Relaxed structures from a DFT study of these cases:
- (2,4-dimethylpentadienyl)(ethylcyclopentadienyl)ruthenium adsorbed on AlN(0001), with NH2 on three in four of the top Al atoms and NH3 on the rest
- the reaction N-H* + Ru(EtCp)(dmpd) → N-Ru(EtCp)* + Hdmpd (Ru(EtCp)(dmpd) = (2,4-dimethylpentadienyl)(ethylcyclopentadienyl)ruthenium) on AlN(0001), with NH2 on three in four of the top Al atoms and NH3 on the rest
- the reaction N-H* + Ru(EtCp)(dmpd) → N-Ru(dmpd)* + EtCpH (Ru(EtCp)(dmpd) = (2,4-dimethylpentadienyl)(ethylcyclopentadienyl)ruthenium) on AlN(0001), with NH2 on three in four of the top Al atoms and NH3 on the rest

They can include metastable forms and reference structures, such as a clean host or a free molecule. Learned potentials proposed many of the starting structures, and made any amorphous part.

A slab (Al48C14H56N60Ru), relaxed in r2SCAN+rVV10 with the first 57 atoms held:
179
Lattice="10.7517 0 0 -5.3759 9.3113 0 0 0 32.5" pbc="T T F"
H 1.787 0.009 6
H -0.886 1.552 6
H 1.786 3.095 6
H 7.163 3.113 6
H 4.49 4.656 6
H 1.787 6.216 6
H 7.163 6.199 6
H -0.885 7.759 6
H 1.787 9.303 6
N 7.169 0.002 7.022
N 4.48 1.552 7.023
N 9.854 1.552 7.022
N 1.793 3.106 7.022
N 7.169 3.103 7.022
N -0.896 4.656 7.023
N 4.478 4.656 7.022
N -3.583 6.209 7.023
N 1.793 6.206 7.022
N -0.897 7.76 7.023
N 4.48 7.759 7.023
N -3.583 9.31 7.023
Al 3.621 0.063 7.587
Al 0.896 1.552 7.617
Al 6.199 1.552 7.587
Al 3.62 3.04 7.587
Al -1.755 3.167 7.587
Al 0.823 4.656 7.587
Al 6.272 4.656 7.617
Al -1.755 6.144 7.587
Al 3.62 6.271 7.587
Al 0.896 7.76 7.617
Al 6.199 7.759 7.587
Al 3.621 9.248 7.587
N 3.584 0 9.482
N 8.96 0 9.482
N 0.896 1.552 9.482
N 6.272 1.552 9.482
N -1.792 3.104 9.482
N 3.584 3.104 9.482
N 0.896 4.656 9.482
N 6.272 4.656 9.482
N -1.792 6.208 9.482
N 3.584 6.208 9.482
N -4.48 7.759 9.482
N 0.896 7.759 9.482
Al 1.792 0 10.07
Al 7.168 0 10.07
Al -0.896 1.552 10.07
Al 4.48 1.552 10.07
Al 1.792 3.104 10.07
Al 7.168 3.104 10.07
Al -0.896 4.656 10.07
Al 4.48 4.656 10.07
Al -3.584 6.208 10.07
Al 1.792 6.208 10.07
Al -0.896 7.759 10.07
Al 4.48 7.759 10.07
N 1.789 0.005 11.947
N 1.788 3.101 11.947
N 4.485 4.655 11.948
N 1.791 6.214 11.948
N 7.164 6.202 11.948
N -0.89 7.76 11.948
N -0.894 1.55 11.954
N 4.482 1.552 11.957
N 7.167 3.106 11.954
N -0.897 4.654 11.956
N 4.478 7.761 11.958
N 1.79 9.31 11.954
Al 8.955 0.003 12.573
Al 0.894 1.552 12.58
Al 6.277 1.554 12.571
Al 3.58 3.109 12.557
Al 8.958 3.099 12.57
Al 0.902 4.659 12.557
Al 6.272 4.654 12.583
Al -1.795 6.213 12.556
Al 3.582 6.201 12.56
Al -4.475 7.76 12.557
Al 0.897 7.761 12.584
Al -1.795 9.306 12.556
N 3.575 3.108 14.435
N 0.903 4.665 14.435
N -1.795 6.215 14.431
N 3.585 6.196 14.438
N -4.473 7.759 14.434
N -1.798 9.306 14.433
N 0.894 1.554 14.459
N 6.272 1.559 14.461
N -1.787 3.102 14.457
N 6.272 4.652 14.464
N 0.898 7.762 14.465
N 3.578 9.309 14.462
Al 4.467 1.55 14.973
Al -0.894 4.668 14.972
Al 4.487 7.75 14.978
Al 1.792 0 15.072
Al 7.157 0.002 15.094
Al -0.889 1.546 15.09
Al 1.783 3.107 15.061
Al 7.175 3.111 15.094
Al 4.483 4.646 15.072
Al -3.583 6.209 15.072
Al 1.798 6.215 15.075
Al -0.899 7.759 15.072
N 7.023 0.041 16.941
N 1.82 0.053 16.936
N 9.873 1.401 16.928
N 4.372 1.556 16.91
N 1.691 3.147 16.922
N 7.276 3.196 16.94
N 4.497 4.539 16.934
N -0.832 4.733 16.909
N 7.112 6.205 16.933
N 1.88 6.283 16.937
N -0.872 7.702 16.934
N 4.531 7.656 16.912
H 0.932 0.464 17.232
H 3.482 1.095 17.185
H 4.398 2.54 17.228
H 0.02 4.222 17.199
H 7.196 5.231 17.228
H -0.79 5.73 17.194
H 5.373 7.116 17.191
H 3.666 7.191 17.234
H -0.07 8.258 17.233
H 5.157 1.027 17.294
H 9.032 1.015 17.334
H 1.608 2.217 17.32
H -1.668 4.301 17.305
H 5.331 4.955 17.335
H 1.09 6.775 17.341
H 4.601 8.6 17.298
H 7.138 0.932 17.404
H 7.992 2.649 17.397
H 2.531 3.52 17.352
H 3.743 5.058 17.371
H 1.838 5.369 17.376
H -2.851 6.657 17.381
H -1.657 8.157 17.384
H -3.559 8.453 17.382
H 6.457 3.227 17.533
H 2.015 8.619 17.532
H -0.476 2.045 17.595
H 0.784 3.687 19.117
H 9.491 0.017 19.369
H 8.151 1.239 19.412
H 2.39 1.402 19.421
H 3.823 3.456 19.545
H -4.894 9.062 19.784
H 4.786 2.021 19.915
H 7.767 2.939 19.909
C 10.265 0.119 20.118
C 8.233 1.994 20.184
C 0.704 3.52 20.181
C 3.954 2.64 20.26
C 2.671 1.816 20.395
H -0.924 4.915 20.844
C 1.544 2.636 20.938
H 2.848 0.963 21.057
Ru -0.576 2.03 21.125
C -0.173 4.183 21.102
H 4.236 3.081 21.218
C 4.6 9.226 21.501
C 8.104 1.639 21.564
H -4.206 8.467 21.979
C 8.883 0.586 22.129
H 7.202 3.497 22.141
C 1.184 2.771 22.311
C 0.129 3.721 22.414
H 5.227 7.363 22.352
C 5.527 8.416 22.365
H 6.23 2.077 22.505
C 7.253 2.464 22.49
H 1.631 2.225 23.13
H 8.8 0.456 23.205
H -0.364 4.027 23.325
H 5.528 8.757 23.402
H 7.635 2.459 23.513

A slab (Al48C14H56N60Ru), relaxed in r2SCAN+rVV10 with the first 57 atoms held:
179
Lattice="10.7517 0 0 -5.3759 9.3113 0 0 0 32.5" pbc="T T F"
H 1.787 0.009 6
H -0.886 1.552 6
H 1.786 3.095 6
H 7.163 3.113 6
H 4.49 4.656 6
H 1.787 6.216 6
H 7.163 6.199 6
H -0.885 7.759 6
H 1.787 9.303 6
N 7.169 0.002 7.022
N 4.48 1.552 7.023
N 9.854 1.552 7.022
N 1.793 3.106 7.022
N 7.169 3.103 7.022
N -0.896 4.656 7.023
N 4.478 4.656 7.022
N -3.583 6.209 7.023
N 1.793 6.206 7.022
N -0.897 7.76 7.023
N 4.48 7.759 7.023
N -3.583 9.31 7.023
Al 3.621 0.063 7.587
Al 0.896 1.552 7.617
Al 6.199 1.552 7.587
Al 3.62 3.04 7.587
Al -1.755 3.167 7.587
Al 0.823 4.656 7.587
Al 6.272 4.656 7.617
Al -1.755 6.144 7.587
Al 3.62 6.271 7.587
Al 0.896 7.76 7.617
Al 6.199 7.759 7.587
Al 3.621 9.248 7.587
N 3.584 0 9.482
N 8.96 0 9.482
N 0.896 1.552 9.482
N 6.272 1.552 9.482
N -1.792 3.104 9.482
N 3.584 3.104 9.482
N 0.896 4.656 9.482
N 6.272 4.656 9.482
N -1.792 6.208 9.482
N 3.584 6.208 9.482
N -4.48 7.759 9.482
N 0.896 7.759 9.482
Al 1.792 0 10.07
Al 7.168 0 10.07
Al -0.896 1.552 10.07
Al 4.48 1.552 10.07
Al 1.792 3.104 10.07
Al 7.168 3.104 10.07
Al -0.896 4.656 10.07
Al 4.48 4.656 10.07
Al -3.584 6.208 10.07
Al 1.792 6.208 10.07
Al -0.896 7.759 10.07
Al 4.48 7.759 10.07
N 1.791 0.007 11.946
N -0.891 1.548 11.95
N 7.163 6.204 11.945
N -0.889 7.757 11.947
N 4.479 1.554 11.958
N 1.787 3.103 11.952
N 7.168 3.109 11.95
N -0.894 4.655 11.956
N 4.482 4.652 11.952
N 1.794 6.213 11.953
N 4.478 7.758 11.958
N 1.788 9.309 11.951
Al 8.954 0.004 12.565
Al 0.896 1.553 12.583
Al 6.277 1.555 12.562
Al 3.575 3.107 12.569
Al 8.962 3.096 12.56
Al 0.903 4.661 12.568
Al 6.27 4.656 12.58
Al -1.797 6.212 12.553
Al 3.585 6.199 12.569
Al -4.474 7.763 12.553
Al 0.898 7.76 12.586
Al -1.793 9.304 12.555
N 6.274 1.564 14.444
N -1.781 3.094 14.44
N -1.805 6.21 14.428
N -4.471 7.769 14.428
N -1.789 9.297 14.432
N 3.572 9.31 14.447
N 0.897 1.554 14.463
N 3.565 3.099 14.457
N 0.9 4.672 14.454
N 6.269 4.657 14.458
N 3.596 6.194 14.456
N 0.899 7.76 14.467
Al 4.476 1.543 14.971
Al -0.902 4.661 14.968
Al 4.487 7.761 14.969
Al 1.801 0.004 15.067
Al 7.156 0.015 15.09
Al 9.858 1.539 15.086
Al 1.768 3.109 15.091
Al 7.182 3.112 15.069
Al 4.486 4.633 15.087
Al 1.807 6.222 15.086
Al 7.158 6.214 15.061
Al -0.897 7.747 15.069
N 7.015 0.001 16.926
N 1.871 0.099 16.931
N 9.875 1.382 16.928
N 4.431 1.455 16.904
N 1.58 3.154 16.935
N 7.27 3.232 16.911
N 4.526 4.445 16.935
N -0.965 4.716 16.899
N 7.034 6.232 16.922
N 1.932 6.335 16.935
N -0.872 7.62 16.931
N 4.58 7.751 16.9
H 1.017 0.562 17.241
H 5.223 0.873 17.209
H 3.529 1.009 17.179
H -1.865 4.296 17.186
H 7.058 5.266 17.242
H -0.916 5.714 17.189
H 5.42 7.197 17.174
H 4.679 8.725 17.216
H 4.518 2.402 17.28
H 6.368 3.396 17.344
H -0.184 4.167 17.269
H 3.719 7.352 17.279
H -0.045 8.114 17.264
H 1.9 8.428 17.349
H 9.034 1.099 17.409
H 7.777 2.53 17.427
H 1.779 4.018 17.418
H 3.666 4.169 17.388
H 2.594 5.73 17.401
H -2.928 6.658 17.394
H -1.637 8.093 17.398
H -3.533 8.514 17.403
H -0.38 2.079 17.467
H 1.879 2.375 17.508
H 5.004 5.118 17.52
H 1.098 6.407 17.503
H 7.18 0.739 17.593
H 6.017 2.568 19.185
H 1.474 7.825 19.348
H 3.17 8.475 19.329
H 8.807 3.049 19.368
H 7.536 5.202 19.573
H 9.571 0.575 19.813
H -1.485 5.471 19.799
H -0.219 8.224 19.839
C 0.829 8.202 20.129
C 3.418 9.182 20.108
C 6.202 2.422 20.237
C -2.366 4.985 20.223
C 8.593 3.474 20.352
C 7.395 2.799 20.94
H 4.278 1.541 20.98
H -1.285 3.269 20.979
Ru 7.035 0.618 21.129
C 5.272 1.905 21.198
H -2.568 5.434 21.198
C 1.073 7.889 21.5
C 3.454 8.787 21.48
H -0.382 0.864 22.025
H -0.993 7.924 22.069
C 2.36 8.096 22.083
C 7.184 2.52 22.322
H 5.4 8.489 22.328
H -0.188 6.39 22.367
C -0.056 7.476 22.405
C 4.588 9.223 22.369
C 5.881 1.969 22.484
H 7.908 2.683 23.107
H 2.432 7.932 23.155
H 9.654 0.019 23.41
H 5.438 1.648 23.415
H 0.119 7.763 23.443

A slab (Al48C14H56N60Ru), relaxed in r2SCAN+rVV10 with the first 57 atoms held:
179
Lattice="10.7517 0 0 -5.3759 9.3113 0 0 0 32.5" pbc="T T F"
H 1.787 0.009 6
H -0.886 1.552 6
H 1.786 3.095 6
H 7.163 3.113 6
H 4.49 4.656 6
H 1.787 6.216 6
H 7.163 6.199 6
H -0.885 7.759 6
H 1.787 9.303 6
N 7.169 0.002 7.022
N 4.48 1.552 7.023
N 9.854 1.552 7.022
N 1.793 3.106 7.022
N 7.169 3.103 7.022
N -0.896 4.656 7.023
N 4.478 4.656 7.022
N -3.583 6.209 7.023
N 1.793 6.206 7.022
N -0.897 7.76 7.023
N 4.48 7.759 7.023
N -3.583 9.31 7.023
Al 3.621 0.063 7.587
Al 0.896 1.552 7.617
Al 6.199 1.552 7.587
Al 3.62 3.04 7.587
Al -1.755 3.167 7.587
Al 0.823 4.656 7.587
Al 6.272 4.656 7.617
Al -1.755 6.144 7.587
Al 3.62 6.271 7.587
Al 0.896 7.76 7.617
Al 6.199 7.759 7.587
Al 3.621 9.248 7.587
N 3.584 0 9.482
N 8.96 0 9.482
N 0.896 1.552 9.482
N 6.272 1.552 9.482
N -1.792 3.104 9.482
N 3.584 3.104 9.482
N 0.896 4.656 9.482
N 6.272 4.656 9.482
N -1.792 6.208 9.482
N 3.584 6.208 9.482
N -4.48 7.759 9.482
N 0.896 7.759 9.482
Al 1.792 0 10.07
Al 7.168 0 10.07
Al -0.896 1.552 10.07
Al 4.48 1.552 10.07
Al 1.792 3.104 10.07
Al 7.168 3.104 10.07
Al -0.896 4.656 10.07
Al 4.48 4.656 10.07
Al -3.584 6.208 10.07
Al 1.792 6.208 10.07
Al -0.896 7.759 10.07
Al 4.48 7.759 10.07
N 1.79 0.007 11.946
N 7.162 6.203 11.945
N -0.889 7.757 11.946
N -0.892 1.548 11.951
N 4.48 1.554 11.957
N 1.787 3.103 11.952
N 7.169 3.108 11.951
N -0.894 4.654 11.957
N 4.482 4.651 11.951
N 1.794 6.212 11.951
N 4.478 7.758 11.958
N 1.788 9.309 11.951
Al 8.954 0.003 12.567
Al 0.896 1.553 12.584
Al 6.277 1.555 12.564
Al 3.575 3.106 12.568
Al 8.961 3.096 12.565
Al 0.903 4.661 12.569
Al 6.27 4.654 12.58
Al -1.798 6.21 12.552
Al 3.585 6.199 12.567
Al -4.474 7.762 12.554
Al 0.899 7.759 12.582
Al -1.793 9.304 12.553
N 6.274 1.562 14.447
N -1.781 3.093 14.449
N -1.805 6.208 14.426
N -4.47 7.767 14.429
N -1.79 9.299 14.428
N 0.897 1.553 14.464
N 3.564 3.098 14.454
N 0.901 4.674 14.455
N 6.269 4.655 14.457
N 3.596 6.194 14.452
N 0.899 7.759 14.461
N 3.574 9.308 14.451
Al 4.476 1.544 14.971
Al -0.901 4.662 14.972
Al 4.489 7.758 14.971
Al 1.801 0.003 15.064
Al 7.156 0.008 15.087
Al 9.859 1.537 15.091
Al 1.769 3.11 15.089
Al 7.179 3.111 15.078
Al 4.485 4.633 15.083
Al 1.809 6.225 15.088
Al 7.159 6.211 15.063
Al -0.898 7.747 15.056
N 7.019 0.032 16.931
N 1.876 0.092 16.929
N 9.888 1.377 16.936
N 4.419 1.466 16.904
N 1.582 3.156 16.933
N 7.283 3.219 16.918
N 4.532 4.456 16.924
N -0.946 4.738 16.906
N 7.041 6.228 16.924
N 1.948 6.356 16.932
N -0.849 7.633 16.916
N 4.584 7.749 16.904
H 1.022 0.552 17.245
H 5.202 0.894 17.238
H 3.515 1.019 17.171
H -1.843 4.339 17.216
H 7.065 5.26 17.244
H -0.88 5.74 17.181
H 5.424 7.193 17.174
H -0.017 8.148 17.203
H 4.684 8.725 17.214
H 4.501 2.412 17.285
H -0.166 4.185 17.273
H 3.719 7.346 17.274
H 9.039 1.114 17.415
H 7.902 2.608 17.429
H 6.404 3.307 17.413
H 1.801 4.016 17.415
H 3.691 4.187 17.414
H 2.595 5.737 17.4
H -2.925 6.658 17.398
H -1.608 8.105 17.394
H -3.526 8.502 17.391
H 2 8.531 17.42
H 7.158 0.864 17.485
H -0.365 2.08 17.466
H 1.881 2.376 17.503
H 5.054 5.104 17.499
H 1.123 6.468 17.508
H 0.645 8.665 19.159
H 3.309 0.007 19.418
H 5.208 3.422 19.399
H 7.037 3.394 19.546
H -1.796 6.822 19.608
H 3.702 2.492 19.783
H -3.483 7.307 19.812
H 8.407 2.341 20.083
C 4.671 2.844 20.139
C 0.566 8.811 20.224
C 7.429 2.756 20.326
C -2.485 7.372 20.253
C -2.037 8.829 20.396
H 2.699 8.794 20.918
H 2.637 0.06 21.037
C -0.659 8.928 20.966
Ru 5.937 1.447 21.195
H -2.508 6.87 21.222
C 1.649 8.857 21.162
C 4.706 3.188 21.525
C 7.242 3.084 21.703
H 2.713 2.504 21.923
C 5.942 3.379 22.213
C 3.438 3.208 22.335
H 2.981 4.202 22.296
C -0.316 9.036 22.345
H 9.094 2.229 22.362
C 1.101 8.993 22.469
C 8.385 2.997 22.677
H -1.823 3.947 22.706
H -1.022 9.149 23.156
H 5.871 3.525 23.288
H 3.613 2.955 23.383
H 1.662 9.066 23.388
H 8.049 2.765 23.689

A slab (Al48C14H56N60Ru), relaxed in r2SCAN+rVV10 with the first 57 atoms held:
179
Lattice="10.7517 0 0 -5.3759 9.3113 0 0 0 32.5" pbc="T T F"
H 1.787 0.009 6
H -0.886 1.552 6
H 1.786 3.095 6
H 7.163 3.113 6
H 4.49 4.656 6
H 1.787 6.216 6
H 7.163 6.199 6
H -0.885 7.759 6
H 1.787 9.303 6
N 7.169 0.002 7.022
N 4.48 1.552 7.023
N 9.854 1.552 7.022
N 1.793 3.106 7.022
N 7.169 3.103 7.022
N -0.896 4.656 7.023
N 4.478 4.656 7.022
N -3.583 6.209 7.023
N 1.793 6.206 7.022
N -0.897 7.76 7.023
N 4.48 7.759 7.023
N -3.583 9.31 7.023
Al 3.621 0.063 7.587
Al 0.896 1.552 7.617
Al 6.199 1.552 7.587
Al 3.62 3.04 7.587
Al -1.755 3.167 7.587
Al 0.823 4.656 7.587
Al 6.272 4.656 7.617
Al -1.755 6.144 7.587
Al 3.62 6.271 7.587
Al 0.896 7.76 7.617
Al 6.199 7.759 7.587
Al 3.621 9.248 7.587
N 3.584 0 9.482
N 8.96 0 9.482
N 0.896 1.552 9.482
N 6.272 1.552 9.482
N -1.792 3.104 9.482
N 3.584 3.104 9.482
N 0.896 4.656 9.482
N 6.272 4.656 9.482
N -1.792 6.208 9.482
N 3.584 6.208 9.482
N -4.48 7.759 9.482
N 0.896 7.759 9.482
Al 1.792 0 10.07
Al 7.168 0 10.07
Al -0.896 1.552 10.07
Al 4.48 1.552 10.07
Al 1.792 3.104 10.07
Al 7.168 3.104 10.07
Al -0.896 4.656 10.07
Al 4.48 4.656 10.07
Al -3.584 6.208 10.07
Al 1.792 6.208 10.07
Al -0.896 7.759 10.07
Al 4.48 7.759 10.07
N -0.889 1.549 11.945
N 7.167 3.111 11.946
N 1.786 9.307 11.945
N 1.794 0.006 11.951
N 4.478 1.552 11.957
N 1.788 3.102 11.952
N -0.895 4.657 11.958
N 4.483 4.652 11.951
N 1.793 6.212 11.951
N 7.162 6.207 11.95
N -0.893 7.755 11.951
N 4.482 7.758 11.958
Al 8.954 0.004 12.553
Al 0.898 1.552 12.585
Al 6.277 1.555 12.552
Al 3.577 3.107 12.569
Al 8.96 3.096 12.553
Al 0.903 4.659 12.567
Al 6.271 4.658 12.582
Al -1.801 6.21 12.565
Al 3.585 6.2 12.566
Al -4.472 7.765 12.567
Al 0.895 7.758 12.581
Al -1.791 9.304 12.566
N 8.946 0.003 14.428
N 6.28 1.562 14.426
N 8.965 3.089 14.428
N -1.813 6.201 14.449
N 0.897 1.551 14.465
N 3.571 3.101 14.454
N 0.901 4.668 14.452
N 6.271 4.657 14.461
N 3.593 6.198 14.45
N -4.473 7.779 14.452
N 0.895 7.757 14.458
N -1.778 9.298 14.451
Al 4.489 1.552 14.973
Al -0.901 4.648 14.967
Al 4.477 7.767 14.967
Al 1.811 0.017 15.087
Al 7.157 0.007 15.059
Al 9.852 1.539 15.069
Al 1.778 3.109 15.093
Al 7.179 3.107 15.059
Al 4.483 4.642 15.091
Al 1.804 6.217 15.088
Al 7.144 6.214 15.087
Al -0.891 7.734 15.078
N 7.008 0.009 16.914
N 1.957 0.152 16.932
N 9.92 1.404 16.925
N 4.577 1.542 16.905
N 1.627 3.154 16.938
N 7.245 3.23 16.913
N 4.509 4.487 16.936
N -0.956 4.572 16.894
N 1.92 6.328 16.935
N 6.954 6.268 16.93
N -0.846 7.536 16.917
N 4.438 7.843 16.897
H 5.408 0.97 17.17
H -0.022 1.934 17.243
H 4.692 2.51 17.226
H 6.37 3.659 17.214
H -0.181 3.981 17.219
H -1.868 4.14 17.156
H 3.54 7.449 17.205
H 1.71 8.354 17.231
H 4.513 8.85 17.164
H 3.704 1.147 17.267
H -0.858 5.52 17.268
H 5.216 7.284 17.262
H 7.71 0.511 17.442
H 7.295 2.371 17.447
H 1.794 4.014 17.439
H 3.675 4.193 17.422
H 2.568 5.731 17.428
H -3.585 7.13 17.412
H -1.698 7.281 17.396
H -2.778 8.837 17.399
H 1.127 0.266 17.499
H 9.153 1.779 17.468
H 1.977 2.364 17.464
H 5.01 5.178 17.479
H 7.246 5.485 17.501
H 1.053 6.414 17.45
H -0.323 8.188 17.486
H 3.095 8.756 19.2
H 8.615 3.528 19.274
H 0.369 9.022 19.319
H 6.814 3.413 19.463
H -0.577 2.67 19.614
H 0.797 6.575 19.793
H -0.929 6.946 19.877
C -1.539 3 20.004
H 5.499 2.346 20.103
C 6.466 2.81 20.29
C 0.04 7.139 20.342
C 0.37 8.633 20.341
C 2.958 8.934 20.254
C 1.707 8.908 20.95
H -0.402 9.181 20.892
H 5.051 9.238 21.008
Ru 8.038 1.591 21.154
C 3.993 9.174 21.218
C -1.532 3.377 21.381
H 0.009 6.75 21.362
C 6.694 3.203 21.643
H 0.478 2.728 21.738
H 0.211 4.438 22.047
C -0.237 3.444 22.145
C 8.001 3.555 22.102
C 1.978 9.121 22.333
H 4.893 2.321 22.399
C 3.382 9.286 22.503
C 5.589 3.119 22.661
H 5.019 4.054 22.676
H 1.232 9.166 23.114
H -0.375 3.234 23.208
H 8.1 3.741 23.169
H 9.27 0.147 23.437
H 5.968 2.935 23.668

A slab (Al48C14H56N60Ru), relaxed in r2SCAN+rVV10 with the first 57 atoms held:
179
Lattice="10.7517 0 0 -5.3759 9.3113 0 0 0 32.5" pbc="T T F"
H 1.787 0.009 6
H -0.886 1.552 6
H 1.786 3.095 6
H 7.163 3.113 6
H 4.49 4.656 6
H 1.787 6.216 6
H 7.163 6.199 6
H -0.885 7.759 6
H 1.787 9.303 6
N 7.169 0.002 7.022
N 4.48 1.552 7.023
N 9.854 1.552 7.022
N 1.793 3.106 7.022
N 7.169 3.103 7.022
N -0.896 4.656 7.023
N 4.478 4.656 7.022
N -3.583 6.209 7.023
N 1.793 6.206 7.022
N -0.897 7.76 7.023
N 4.48 7.759 7.023
N -3.583 9.31 7.023
Al 3.621 0.063 7.587
Al 0.896 1.552 7.617
Al 6.199 1.552 7.587
Al 3.62 3.04 7.587
Al -1.755 3.167 7.587
Al 0.823 4.656 7.587
Al 6.272 4.656 7.617
Al -1.755 6.144 7.587
Al 3.62 6.271 7.587
Al 0.896 7.76 7.617
Al 6.199 7.759 7.587
Al 3.621 9.248 7.587
N 3.584 0 9.482
N 8.96 0 9.482
N 0.896 1.552 9.482
N 6.272 1.552 9.482
N -1.792 3.104 9.482
N 3.584 3.104 9.482
N 0.896 4.656 9.482
N 6.272 4.656 9.482
N -1.792 6.208 9.482
N 3.584 6.208 9.482
N -4.48 7.759 9.482
N 0.896 7.759 9.482
Al 1.792 0 10.07
Al 7.168 0 10.07
Al -0.896 1.552 10.07
Al 4.48 1.552 10.07
Al 1.792 3.104 10.07
Al 7.168 3.104 10.07
Al -0.896 4.656 10.07
Al 4.48 4.656 10.07
Al -3.584 6.208 10.07
Al 1.792 6.208 10.07
Al -0.896 7.759 10.07
Al 4.48 7.759 10.07
N 1.79 0.007 11.945
N 7.162 6.203 11.945
N -0.889 7.758 11.945
N 7.164 -0.001 11.951
N -0.893 1.549 11.952
N 4.481 1.555 11.958
N 1.787 3.103 11.951
N 7.168 3.108 11.952
N -0.894 4.654 11.957
N 4.483 4.652 11.952
N 1.795 6.213 11.951
N 4.478 7.759 11.958
Al 8.953 0.003 12.568
Al 0.895 1.554 12.582
Al 6.278 1.556 12.568
Al 3.576 3.107 12.568
Al 8.96 3.097 12.567
Al 0.903 4.661 12.566
Al 6.271 4.654 12.583
Al -1.798 6.212 12.55
Al 3.585 6.199 12.568
Al -4.474 7.762 12.553
Al 0.899 7.76 12.582
Al -1.793 9.305 12.55
N -1.805 6.213 14.423
N -4.471 7.768 14.428
N -1.791 9.301 14.423
N 0.896 1.555 14.461
N 6.275 1.564 14.454
N -1.784 3.095 14.451
N 3.565 3.099 14.455
N 0.903 4.675 14.451
N 6.271 4.655 14.462
N 3.598 6.192 14.454
N 0.9 7.76 14.459
N 3.573 9.308 14.452
Al 4.474 1.543 14.971
Al -0.9 4.666 14.965
Al 4.489 7.758 14.971
Al 1.801 0.006 15.058
Al 7.155 0.004 15.093
Al 9.859 1.539 15.089
Al 1.768 3.111 15.087
Al 7.179 3.113 15.09
Al 4.487 4.631 15.087
Al 1.808 6.225 15.087
Al 7.161 6.214 15.063
Al -0.895 7.752 15.055
N 1.872 0.091 16.921
N 7.011 0.057 16.936
N 9.89 1.382 16.934
N 4.42 1.452 16.903
N 1.581 3.164 16.932
N 7.298 3.22 16.936
N 4.539 4.437 16.93
N -0.937 4.749 16.89
N 7.049 6.231 16.928
N 1.954 6.354 16.927
N -0.858 7.63 16.906
N 4.579 7.754 16.904
H 1.022 0.556 17.239
H 5.208 0.863 17.206
H 3.515 1.008 17.17
H -1.834 4.359 17.207
H 7.067 5.259 17.235
H -0.866 5.753 17.167
H 5.411 7.193 17.184
H 4.689 8.729 17.212
H 4.515 2.398 17.281
H -0.161 4.194 17.262
H 3.704 7.365 17.268
H -0.03 8.1 17.265
H 7.17 0.917 17.438
H 9.051 1.101 17.418
H 7.957 2.632 17.425
H 1.79 4.037 17.397
H 3.682 4.186 17.401
H 2.622 5.752 17.389
H -2.894 6.64 17.384
H -1.622 8.077 17.397
H -3.541 8.495 17.372
H -0.358 2.08 17.466
H 1.896 2.396 17.509
H 6.438 3.305 17.463
H 5.052 5.091 17.507
H 1.152 6.469 17.532
H 1.947 8.575 17.481
H -2.38 9.123 19.322
H -3.956 7.226 19.642
H 0.363 4.673 19.843
H -2.147 5.626 19.814
C 0.077 5.704 20.001
C -1.254 6.21 19.985
C -1.212 7.612 20.246
H 2.051 6.744 20.295
C 0.973 6.79 20.266
C -2.365 8.566 20.268
C 0.16 7.962 20.428
C -3.72 7.902 20.469
H -4.515 8.648 20.52
H 0.525 8.958 20.637
H 3.186 0.001 21.049
H -3.734 7.319 21.394
Ru -0.302 6.508 21.998
H -1.677 3.349 22.119
H 0.575 3.885 22.639
H 7.723 4.39 22.6
C -2.081 3.959 22.929
C 0.314 4.799 23.167
C -1.088 5.015 23.333
H 4.292 0.27 23.386
H 1.015 8.484 23.548
H -2.62 8.705 23.513
C -1.595 6.286 23.746
C 0.575 7.501 23.7
H 8.467 3.288 23.769
H -2.677 6.39 23.751
C -0.848 7.498 23.837
H 1.02 5.057 23.944
C -1.612 8.791 23.922
H 1.198 6.846 24.294
H -1.696 9.111 24.966
